Relaxed structures from a DFT study of an O vacancy near the interface of Hf0.5Zr0.5O2/SiO2 on Si(001)

They can include metastable forms and reference structures, such as a clean host or a free molecule. Learned potentials proposed many of the starting structures, and made any amorphous part.

A periodic cell (H8Hf34O259Si244Zr32, charge +1, net moment 1 μB), relaxed in HSE06:
577
Lattice="10.8885 10.8885 0 -10.8885 10.8885 0 1.0861 -0.355 38.0228" pbc="T T T"
O -2.56 8.115 0.206
O -8.034 13.611 0.15
O 2.855 13.608 0.2
O -2.566 18.994 0.21
Si -1.417 9.267 0.274
Si -6.855 14.731 0.298
Si -1.432 20.156 0.279
Si 1.597 1.725 0.427
Si 2.015 7.056 0.385
Si -6.782 9.387 0.444
Si 4.108 9.393 0.448
Si 4.009 14.749 0.407
Si 2 17.944 0.403
Si -3.676 6.973 0.497
Si 1.594 12.606 0.455
Si -3.682 17.855 0.509
Si -1.715 3.571 0.627
Si -3.381 12.682 0.589
Si 7.502 12.685 0.575
Si -1.711 14.46 0.634
Si 0.248 8.144 1.557
Si -8.06 10.942 1.635
Si 0.238 19.041 1.565
Si 3.028 5.457 1.725
Si -2.406 10.901 1.725
Si 2.83 10.936 1.65
Si 8.47 10.905 1.722
Si -5.217 13.664 1.672
Si 5.675 13.655 1.698
Si -2.58 5.385 1.809
Si -5.25 8.187 1.753
Si 5.636 8.188 1.758
Si -2.578 16.272 1.818
Si 2.995 16.363 1.784
Si 0.101 2.76 1.859
Si 0.096 13.649 1.877
Si -1.101 6.792 3.004
Si -9.362 9.537 3.012
Si 1.526 9.527 3.016
Si -6.619 12.266 2.991
Si 4.269 12.258 3.009
Si -1.105 17.683 3.012
Si 1.558 4.157 3.074
Si 4.341 6.796 3.136
Si -3.854 9.566 3.056
Si 7.029 9.569 3.06
Si 1.539 15.043 3.109
Si -1.109 1.292 3.195
Si -3.958 4.106 3.176
Si -6.545 6.811 3.152
Si -1.11 12.177 3.207
Si -3.967 14.993 3.17
Si -2.536 2.708 4.449
Si 0.213 5.487 4.448
Si -7.978 8.199 4.403
Si -2.483 8.162 4.379
Si 2.912 8.185 4.397
Si -5.259 10.913 4.392
Si 5.629 10.909 4.404
Si -7.962 13.628 4.386
Si -2.544 13.595 4.448
Si 2.925 13.626 4.399
Si -2.486 19.054 4.382
Si -5.245 5.466 4.55
Si -10.637 10.839 4.503
Si 0.254 10.833 4.507
Si -5.248 16.353 4.546
Si 0.198 16.38 4.468
Si -1.154 4.091 5.783
Si 4.248 4.08 5.811
Si -3.831 6.835 5.813
Si 1.566 6.842 5.788
Si 7.054 6.835 5.813
Si -6.604 9.548 5.774
Si -1.154 9.495 5.804
Si 4.283 9.538 5.774
Si -9.286 12.262 5.794
Si -3.911 12.25 5.788
Si 1.602 12.256 5.801
Si 6.982 12.252 5.79
Si -1.167 14.979 5.79
Si 4.251 14.971 5.816
Si 1.566 17.737 5.792
Si -1.154 20.387 5.804
Si 0.214 2.729 7.141
Si 2.908 5.471 7.143
Si -5.228 8.192 7.144
Si 5.66 8.189 7.148
Si -2.528 10.885 7.12
Si 8.363 10.887 7.122
Si -5.255 13.617 7.147
Si 0.21 13.617 7.141
Si 5.637 13.618 7.149
Si 2.909 16.363 7.144
Si -2.496 5.449 7.172
Si 0.206 8.157 7.172
Si -7.939 10.911 7.169
Si 2.95 10.904 7.17
Si -2.503 16.338 7.177
Si 0.205 19.05 7.174
Si -1.173 1.363 8.481
Si -3.889 4.083 8.504
Si 1.56 4.115 8.498
Si -6.595 6.812 8.497
Si -1.145 6.807 8.544
Si 4.292 6.809 8.498
Si -9.319 9.532 8.505
Si -3.863 9.548 8.508
Si 1.569 9.528 8.505
Si 7.027 9.548 8.507
Si -6.577 12.269 8.532
Si -1.176 12.25 8.481
Si 4.313 12.267 8.53
Si -3.895 14.971 8.505
Si 1.558 15.005 8.495
Si -1.146 17.697 8.543
Si 2.952 2.787 9.845
Si 0.166 10.869 9.832
Si 11.056 10.871 9.835
Si 2.952 13.675 9.841
Si -5.241 5.448 9.866
Si 0.21 5.444 9.892
Si 5.645 5.447 9.868
Si -7.937 8.184 9.864
Si -2.523 8.18 9.883
Si 2.951 8.181 9.864
Si 8.366 8.18 9.884
Si -5.196 10.913 9.876
Si 5.695 10.913 9.875
Si -2.543 13.597 9.859
Si 8.348 13.598 9.86
Si 0.21 16.333 9.89
Si 1.561 1.381 11.077
Si 1.56 12.269 11.073
Si -1.203 4.087 11.2
Si -3.902 6.82 11.222
Si 1.585 6.823 11.223
Si 6.986 6.819 11.222
Si -6.533 9.534 11.204
Si 4.356 9.534 11.201
Si -1.205 14.976 11.197
Si 1.585 17.712 11.222
Si 4.314 4.107 11.277
Si -1.185 9.541 11.268
Si 9.705 9.542 11.269
Si -3.863 12.249 11.292
Si 7.027 12.249 11.291
Si 4.314 14.996 11.274
Si 0.174 2.657 12.435
Si -7.921 10.976 12.405
Si 2.969 10.977 12.399
Si 0.171 13.545 12.431
Si -2.55 5.47 12.574
Si 2.965 5.52 12.61
Si -5.207 8.181 12.639
Si 0.218 8.177 12.58
Si 5.683 8.182 12.637
Si -2.55 16.357 12.573
Si 2.965 16.408 12.609
Si 0.219 19.066 12.582
Si -2.559 10.852 12.702
Si 8.331 10.853 12.702
Si -5.212 13.621 12.661
Si 5.676 13.622 12.659
Si 1.53 4.047 13.707
Si -9.22 9.608 13.747
Si 1.669 9.609 13.739
Si 1.527 14.934 13.704
Si -1.16 6.823 13.932
Si -6.61 12.206 13.93
Si -1.104 12.216 13.928
Si 4.277 12.205 13.927
Si 9.788 12.215 13.929
Si -1.16 17.71 13.931
Si -3.874 15.017 14.022
Si 7.012 15.018 14.02
Si -6.636 6.922 14.055
Si 4.255 6.922 14.052
Si -3.884 9.482 14.155
Si 7.004 9.483 14.154
Si 2.622 2.524 15.065
Si 0.044 5.185 15.064
Si 2.619 13.411 15.062
Si 0.043 16.072 15.062
Si 0.565 0.192 15.165
Si -2.163 2.978 15.18
Si -7.607 8.781 15.218
Si 3.28 8.778 15.211
Si -5.791 10.407 15.232
Si 5.095 10.406 15.23
Si 0.564 11.079 15.155
Si -2.164 13.864 15.187
Si -5.031 5.769 15.318
Si 5.861 5.77 15.317
Si -2.649 7.849 15.471
Si 8.241 7.851 15.47
O 1.565 1.403 15.606
O 1.563 12.288 15.605
O -1.049 4.091 15.669
O -1.049 14.978 15.671
O -3.826 6.768 15.773
O 7.064 6.771 15.776
H 0.828 16.696 16.149
H 0.828 5.808 16.153
O 3.049 3.338 16.407
O 3.046 14.23 16.4
O -2.725 13.104 16.521
O 8.165 13.106 16.513
O 0.316 10.25 16.553
H -5.513 10.833 16.633
H 5.372 10.832 16.631
O 0.327 21.15 16.569
O 5.14 5.391 16.729
O 2.494 8.653 16.679
O 5.139 16.283 16.733
O 2.503 19.553 16.69
O -1.984 8.103 16.964
O -1.977 18.999 16.959
Si 1.289 9.365 17.519
Si 1.3 20.263 17.534
Si 2.583 14.29 17.944
Si 2.587 3.397 17.951
O -0.849 5.934 18.005
Si -3.023 13.616 18.022
Si 7.868 13.616 18.014
O -4.421 14.426 17.956
O 6.473 14.43 17.951
O -0.85 16.831 18.003
O 1.069 4 18.084
Si 5.314 4.649 18.139
O 1.067 14.899 18.077
Si 5.315 15.536 18.141
Si -1.096 7.523 18.2
O 0.341 8.261 18.221
Si -1.091 18.42 18.198
O 0.347 19.154 18.225
O -1.663 3.496 18.501
O -1.666 14.391 18.5
O 3.821 4.221 18.636
Si -0.386 4.513 18.641
O -8.225 12.805 18.569
O 2.644 12.807 18.556
O 3.822 15.102 18.634
Si -0.387 15.408 18.637
O -8.91 10.271 18.701
O 1.969 10.27 18.677
O -3.382 12.392 18.988
O 7.504 12.386 18.969
O -4.959 5.576 19.323
O 5.93 5.583 19.315
Si -8.818 11.662 19.521
Si 2.049 11.659 19.498
O -1.852 7.76 19.648
O -1.85 18.662 19.643
O 0.568 1.271 19.908
O 0.547 12.147 19.895
O -4.229 10.101 20.007
O 6.674 10.094 19.99
O -0.171 4.748 20.221
O -0.169 15.639 20.216
Si 7.552 11.445 20.261
Si -3.354 11.454 20.285
O -1.769 11.139 20.515
O 9.138 11.137 20.484
Si -4.517 5.209 20.835
O 2.926 11.494 20.841
Si -4.518 16.101 20.827
O -7.947 11.505 20.869
Si -0.487 1.033 21.078
O -3.066 4.578 21.131
Si -0.493 11.92 21.082
O -3.069 15.464 21.116
Si -1.678 8.005 21.243
Si -1.675 18.898 21.239
Hf -4.887 8.81 21.319
Hf 6.009 8.81 21.305
O -4.537 6.678 21.541
O 6.356 6.684 21.529
O -5.606 15.068 21.475
O 5.284 15.058 21.479
O -0.516 8.969 21.634
O 7.089 12.128 21.643
O -0.51 19.853 21.642
O 3.263 5.784 21.717
O -3.828 12.13 21.666
O 3.268 16.664 21.737
Zr -1.159 4.482 21.833
Zr -1.166 15.369 21.824
O -0.85 2.417 21.915
O -0.843 13.306 21.92
O -6.729 8.254 21.954
O 4.165 8.258 21.957
O -3.029 8.571 22.049
O 7.861 8.58 22.044
O -1.543 6.605 22.11
O -1.551 17.492 22.094
O 2.854 3.175 22.205
Si 3.894 4.39 22.237
O 1.567 7.715 22.196
O 2.835 14.06 22.181
Si 3.892 15.26 22.234
O 1.568 18.598 22.211
O 0.18 0.302 22.367
Si 3.03 7.207 22.425
O 0.192 11.192 22.364
Si 3.032 18.091 22.434
O -5.435 10.257 22.62
O 5.444 10.27 22.592
Hf 3.115 11.945 22.74
Hf -7.756 11.959 22.775
O 0.397 4.798 23.195
Zr 0.704 9.248 23.159
O 0.396 15.698 23.176
Zr 0.711 20.141 23.165
O -8.277 9.998 23.314
O 2.604 9.995 23.308
Zr -3.302 6.644 23.363
Zr -3.299 17.529 23.356
Hf 6.589 11.772 23.522
O 4.867 12.818 23.535
Hf -4.298 11.756 23.558
O -6.008 12.81 23.604
O 1.604 1.847 23.77
O 1.611 12.726 23.771
O 3.851 4.61 23.896
O -4.414 5.021 23.888
O 3.857 15.455 23.902
O -4.414 15.91 23.868
Hf -0.437 1.579 23.969
O -2.03 4.891 23.992
Hf -0.438 12.456 23.976
O -2.467 12.876 24.04
O 8.421 12.895 24.049
O -2.025 15.774 23.973
O 3.35 7.221 24.095
O -5.003 7.613 24.113
O 5.889 7.612 24.11
Zr 4.46 9.213 24.147
O 3.356 18.094 24.104
Hf 1.857 3.848 24.231
Zr -6.434 9.217 24.174
Hf 1.834 14.737 24.21
O 0.589 7.851 24.72
O 0.594 18.749 24.73
Zr -0.454 6.046 24.773
O -2.167 7.465 24.835
O -0.253 10.652 24.787
O 10.654 10.673 24.793
Zr -0.45 16.933 24.763
O -2.15 18.33 24.824
O -4.643 10.174 24.943
O 6.298 10.17 24.884
Hf 5.053 5.929 25.041
Hf 5.031 16.823 25.033
O 3.765 11.212 25.119
Zr -3.367 14.517 25.068
Zr 7.521 14.526 25.093
O -7.168 11.216 25.155
O 0.121 3.075 25.319
O 0.123 13.967 25.307
O 1.386 5.5 25.505
O 6.546 12.608 25.52
O 1.4 16.388 25.482
O -4.31 12.588 25.559
Zr 4.515 13.141 25.649
Zr -6.347 13.089 25.764
O 2.716 3.029 25.957
O 2.699 13.934 25.953
O -5.292 14.916 25.988
O 5.587 14.932 25.986
Hf 2.167 7.336 26.058
O -7.179 8.777 26.088
O 3.723 8.786 26.072
Hf 2.155 18.219 26.076
O -4.188 6.295 26.392
O 6.73 6.262 26.376
O 8.692 9.726 26.541
O 3.768 6.054 26.562
O -2.252 9.769 26.578
O 3.772 16.946 26.581
O -1.11 6.008 26.654
Zr 6.927 10.587 26.731
O -1.061 16.892 26.655
Hf 8.345 7.549 26.833
Hf -2.572 7.609 26.831
Hf -0.341 10.454 26.837
Hf 10.586 10.46 26.838
Zr -4.05 10.656 26.809
O 1.489 0.791 26.932
O 1.295 9.143 26.927
Zr 3.029 10.49 26.942
O 1.473 11.682 26.887
O -2.95 3.745 27.037
Zr -7.837 10.476 26.988
O -2.882 14.639 26.967
O 1.292 20.022 26.955
O -0.931 1.481 27.143
O -0.918 12.365 27.134
Hf 0.943 2.73 27.223
Hf 0.961 13.62 27.22
O -6.158 11.797 27.408
O 4.646 11.919 27.375
O -4.345 8.822 27.632
O 6.575 8.796 27.581
Zr -4.414 4.993 27.947
Zr -4.367 15.811 27.949
O 1.922 6.906 28.107
O -0.907 7.937 28.084
O 1.88 17.763 28.113
O -0.909 18.803 28.124
O -3.595 12.041 28.235
O 7.317 11.989 28.156
O -0.507 3.931 28.265
O -0.464 14.806 28.271
O 2.25 3.79 28.393
Hf 8.874 13.392 28.445
O 2.279 14.654 28.422
Hf -1.995 13.402 28.453
O -5.96 14.57 28.531
O 4.912 14.61 28.52
Zr 3.373 5.489 28.554
O -2.845 6.14 28.635
Zr 3.352 16.381 28.571
O -2.827 17.041 28.6
Hf -0.901 5.89 28.796
Hf -0.891 16.752 28.83
O -5.682 6.447 28.926
O 5.225 6.42 28.892
O 2.771 9.789 28.947
O -0.247 10.345 28.937
O 10.622 10.351 28.933
O -8.112 9.713 28.988
Zr 5.582 12.736 29.034
Zr 0.848 8.54 29.051
Zr 0.818 19.419 29.076
Zr -5.261 12.787 29.273
O 0.943 1.874 29.434
Hf 5.791 8.341 29.415
Hf -5.095 8.37 29.477
O 1.046 12.728 29.462
O -3.569 14.351 29.485
O 5.403 10.467 29.578
O 7.181 14.196 29.604
O -5.463 10.491 29.706
O -7.133 12.41 29.971
O 0.2 6.965 30.183
O 3.96 12.475 30.166
O 0.2 17.831 30.212
Hf 2.376 2.981 30.281
O -1.565 12.771 30.327
O 9.314 12.833 30.329
Hf 2.442 13.87 30.329
O 2.913 5.12 30.439
O -3.476 8.228 30.448
O 7.381 8.195 30.431
O 2.923 16.003 30.463
Hf -7.252 10.391 30.608
Hf 3.657 10.381 30.588
Zr 0.053 11.39 30.661
Zr 10.89 11.401 30.664
O -1.304 4.696 30.843
O -1.297 15.544 30.827
O 4.456 8.516 30.949
O -6.431 8.518 31.004
O 0.96 9.384 30.971
O 0.843 20.273 30.994
O -5.014 13.393 31.335
Zr -2.933 14.144 31.486
Zr 8.017 14.213 31.465
O 1.962 0.877 31.681
O 1.09 3.702 31.741
O 2.086 11.772 31.704
O 1.11 14.579 31.747
Si -3.128 8.425 32.011
Si 7.706 8.412 31.994
O 3.539 3.402 32.129
Si -0.257 4.526 32.057
Si -0.266 15.382 32.05
O -3.869 4.92 32.156
Hf 0.318 7.89 32.229
O 3.59 14.348 32.183
O -3.784 15.832 32.172
Hf 0.269 18.761 32.244
O 2.449 7.254 32.34
O -1.668 7.863 32.26
O 7.409 9.956 32.342
O 9.773 11.122 32.342
O -1.718 18.773 32.272
O -3.359 9.971 32.388
O -0.95 11.021 32.373
O 2.411 18.146 32.352
O 7.553 12.594 32.482
Zr 2.576 5.215 32.553
Si -6.037 13.498 32.598
Zr 2.537 16.123 32.573
O 0.389 5.84 32.706
O -3.03 12.605 32.696
O 0.367 16.709 32.702
O -4.326 7.614 32.836
O 6.518 7.601 32.836
O -7.677 9.869 32.772
O 3.381 9.92 32.79
Si 4.898 13.63 32.78
Si 8.277 11.196 32.93
O 4.76 5.967 33.032
Hf 4.117 7.986 33.044
Si -2.426 11.151 33.014
O -6.624 12.023 32.964
O -1.099 3.604 33.144
Hf -6.819 8.001 33.063
Si -8.137 11.391 33.074
Si 2.869 11.43 33.114
O 4.352 12.137 33.139
O 4.754 16.908 33.056
Si -4.491 5.979 33.19
Si 6.406 5.95 33.189
O -1.071 14.484 33.166
O -5.446 14.209 33.939
O 0.329 8.744 34.013
O 0.28 19.632 34.023
O 5.406 14.4 34.121
O 1.927 0.799 34.391
O 1.994 11.703 34.41
O 2.473 5.251 34.502
O 8.1 11.083 34.546
O 2.456 16.155 34.518
O -3.642 5.862 34.572
O -2.602 10.979 34.631
O -3.684 16.746 34.601
Si -0.885 3.456 34.819
Si -0.886 14.334 34.832
O 3.467 7.653 34.89
O 3.427 18.561 34.917
O 0.627 2.887 35.167
O 0.626 13.765 35.193
O -1.587 7.483 35.325
O -2.094 13.414 35.334
O 8.768 13.44 35.286
O -1.622 18.361 35.339
O 3.494 2.54 35.413
O -1.216 4.933 35.36
O -1.242 15.809 35.373
Si 1.966 1.956 35.538
Si 2.487 6.503 35.529
Si -0.101 8.17 35.452
O 3.463 13.503 35.511
Si -5.767 13.683 35.468
Si -0.138 19.053 35.462
Si -2.363 6.085 35.56
O -4.676 12.462 35.594
Si 1.965 12.848 35.573
Si 5.075 13.789 35.608
Si -2.39 16.956 35.576
Si 2.459 17.402 35.551
Si -3.063 12.146 35.651
Si 7.767 12.209 35.653
O 6.169 12.567 35.692
O 0.983 7.028 35.805
O 0.948 17.914 35.817
O -0.064 9.237 36.701
O -5.442 14.681 36.714
O -0.094 20.129 36.704
O 5.414 14.776 36.846
O 1.88 1.262 36.993
O 2.903 5.929 36.987
O -2.993 6.015 37.05
O 1.881 12.131 37.021
O 2.871 16.82 37.007
O 8.185 11.718 37.118
O -3.012 16.89 37.07
H -5.057 9.6 37.25
O -2.725 11.7 37.152
H -0.168 3.631 37.309
H 5.841 9.619 37.262
H -0.152 14.528 37.324
O -6.781 7.899 38.002
O 4.109 7.913 37.987
